Relaxed structures from a DFT study of Mg on C's site in C (Fd-3m)

They can include metastable forms, forms that only their symmetry keeps from distorting, and reference structures, such as a clean host or a free molecule. Many lattices were held, and may come from another functional. Learned potentials proposed many of the starting structures, and made any amorphous part.

A supercell with the defect (215 C and 1 Mg atoms, net moment 2 μB), relaxed in HSE06:
216
Lattice="0 0 10.6793 0 -10.6793 0 10.6793 0 0" pbc="T T T"
C 0.448 -10.237 0.445
C 4.002 -10.236 0.443
C 7.565 -10.236 0.444
C 2.224 -8.454 0.446
C 5.783 -8.454 0.445
C 9.346 -8.455 0.444
C 0.447 -6.672 0.443
C 4.001 -6.671 0.448
C 7.564 -6.672 0.445
C 2.224 -4.893 0.445
C 5.781 -4.891 0.448
C 9.346 -4.892 0.443
C 0.446 -3.115 0.445
C 4.004 -3.114 0.445
C 7.564 -3.114 0.446
C 2.225 -1.335 0.445
C 5.783 -1.337 0.443
C 9.347 -1.338 0.445
C 3.109 -9.346 1.328
C 6.673 -9.346 1.329
C 10.239 -9.346 1.33
C 1.342 -7.564 1.327
C 4.892 -7.564 1.333
C 8.456 -7.563 1.329
C 3.115 -5.784 1.336
C 6.674 -5.782 1.333
C 10.239 -5.781 1.328
C 1.336 -4.004 1.334
C 4.893 -4.005 1.336
C 8.456 -3.999 1.328
C 3.114 -2.226 1.334
C 6.674 -2.233 1.327
C 10.236 -2.226 1.334
C 1.335 -0.447 1.334
C 4.891 -0.449 1.328
C 8.455 -0.45 1.33
C 2.224 -10.237 2.222
C 5.78 -10.241 2.211
C 9.346 -10.236 2.22
C 0.462 -8.455 2.207
C 3.991 -8.454 2.211
C 7.565 -8.455 2.218
C 2.227 -6.672 2.223
C 5.784 -6.674 2.224
C 9.351 -6.67 2.211
C 0.447 -4.893 2.223
C 4.005 -4.895 2.226
C 7.564 -4.881 2.211
C 2.225 -3.115 2.224
C 5.783 -3.117 2.223
C 9.347 -3.114 2.222
C 7.565 -1.353 2.207
C 0.446 -1.336 2.224
C 4.003 -1.337 2.223
C 1.34 -9.346 3.11
C 4.866 -9.348 3.085
C 8.455 -9.345 3.102
C 3.114 -7.564 3.113
C 6.677 -7.568 3.106
C 10.271 -7.564 3.078
C 1.342 -5.781 3.11
C 4.895 -5.786 3.117
C 8.458 -5.756 3.085
C 3.115 -4.006 3.114
C 6.674 -4.004 3.113
C 10.239 -4.001 3.11
C 1.335 -2.226 3.113
C 4.891 -2.232 3.11
C 8.455 -2.23 3.11
C 6.673 -0.482 3.078
C 3.11 -0.45 3.11
C 10.235 -0.446 3.114
C 7.553 -10.272 3.967
C 0.449 -10.236 4.002
C 3.994 -10.24 4
C 2.226 -8.455 4.003
C 5.76 -8.464 3.979
C 9.382 -8.443 3.967
C 0.458 -6.67 3.998
C 4.004 -6.674 4.007
C 7.575 -6.65 3.98
C 2.227 -4.892 4.003
C 5.784 -4.894 4.007
C 9.35 -4.884 4
C 0.448 -3.114 4.002
C 4.003 -3.117 4.003
C 7.565 -3.116 4.003
C 2.224 -1.338 4.002
C 5.78 -1.348 3.998
C 9.347 -1.339 4.003
C 6.499 -9.539 4.7
C 8.648 -7.391 4.701
C 3.113 -9.345 4.894
C 10.247 -9.345 4.894
C 1.34 -7.563 4.893
C 4.89 -7.562 4.904
C 3.112 -5.781 4.896
C 6.672 -5.78 4.904
C 10.264 -5.756 4.891
C 1.341 -3.999 4.893
C 4.89 -4.003 4.896
C 8.455 -4.003 4.894
C 3.109 -2.231 4.894
C 6.673 -2.23 4.893
C 10.239 -2.23 4.893
C 4.866 -0.475 4.891
C 8.455 -0.458 4.894
C 1.34 -0.45 4.893
C 5.76 -10.26 5.775
C 9.382 -10.272 5.796
C 2.226 -10.236 5.784
C 0.451 -8.455 5.784
C 4.001 -8.453 5.786
Mg 7.568 -8.46 5.78
C 2.225 -6.672 5.785
C 9.37 -6.65 5.774
C 5.746 -6.637 5.818
C 0.458 -4.881 5.785
C 3.985 -4.875 5.789
C 7.563 -4.892 5.787
C 2.224 -3.114 5.786
C 5.782 -3.115 5.785
C 9.346 -3.116 5.784
C 0.462 -1.352 5.785
C 3.991 -1.348 5.785
C 7.565 -1.342 5.784
C 1.34 -9.347 6.676
C 4.89 -9.335 6.677
C 3.111 -7.561 6.678
C 10.243 -7.568 6.671
C 1.337 -5.782 6.675
C 8.445 -5.78 6.677
C 4.859 -5.75 6.674
C 3.106 -3.996 6.675
C 6.671 -4.002 6.678
C 10.236 -4.004 6.675
C 1.342 -2.233 6.675
C 4.892 -2.227 6.675
C 8.456 -2.231 6.676
C 6.678 -0.454 6.671
C 10.272 -0.482 6.675
C 3.114 -0.447 6.675
C 8.648 -9.538 6.85
C 6.514 -7.405 6.835
C 7.575 -10.26 7.589
C 0.458 -10.241 7.569
C 4.004 -10.232 7.565
C 2.225 -8.454 7.567
C 9.37 -8.465 7.589
C 5.746 -8.421 7.603
C 0.445 -6.674 7.565
C 3.991 -6.666 7.573
C 7.531 -6.637 7.602
C 2.222 -4.891 7.568
C 5.776 -4.881 7.573
C 9.342 -4.894 7.565
C 0.447 -3.117 7.567
C 4.001 -3.112 7.568
C 7.564 -3.115 7.567
C 2.227 -1.337 7.567
C 5.784 -1.336 7.565
C 9.351 -1.348 7.569
C 3.112 -9.343 8.459
C 6.672 -9.335 8.459
C 10.265 -9.348 8.483
C 1.337 -7.564 8.457
C 4.859 -7.565 8.49
C 8.445 -7.562 8.459
C 3.108 -5.78 8.459
C 10.232 -5.786 8.453
C 6.674 -5.75 8.489
C 1.334 -4.005 8.456
C 4.89 -3.998 8.459
C 8.453 -4.003 8.459
C 3.115 -2.224 8.456
C 6.674 -2.227 8.457
C 10.238 -2.232 8.458
C 8.458 -0.475 8.483
C 1.342 -0.449 8.458
C 4.896 -0.442 8.453
C 2.226 -10.236 9.347
C 5.784 -10.232 9.345
C 7.563 -8.453 9.348
C 2.222 -6.672 9.348
C 9.342 -6.674 9.345
C 0.444 -4.895 9.344
C 4.002 -4.892 9.347
C 2.224 -3.114 9.346
C 5.781 -3.112 9.348
C 9.346 -3.116 9.347
C 0.447 -1.337 9.346
C 4.005 -1.334 9.344
C 9.35 -10.24 9.355
C 0.458 -8.454 9.358
C 3.985 -8.45 9.364
C 5.776 -6.666 9.358
C 7.56 -4.875 9.364
C 7.564 -1.348 9.358
C 1.341 -9.346 10.24
C 4.89 -9.343 10.236
C 8.455 -9.345 10.236
C 3.106 -7.564 10.243
C 6.671 -7.562 10.237
C 10.236 -7.564 10.235
C 1.334 -5.784 10.234
C 4.89 -5.78 10.241
C 8.453 -5.781 10.236
C 3.114 -4.004 10.235
C 6.673 -3.996 10.243
C 10.235 -4.006 10.233
C 1.336 -2.226 10.235
C 4.893 -2.224 10.234
C 8.455 -2.231 10.24
C 3.116 -0.446 10.233
C 6.674 -0.447 10.235
C 10.239 -0.45 10.239
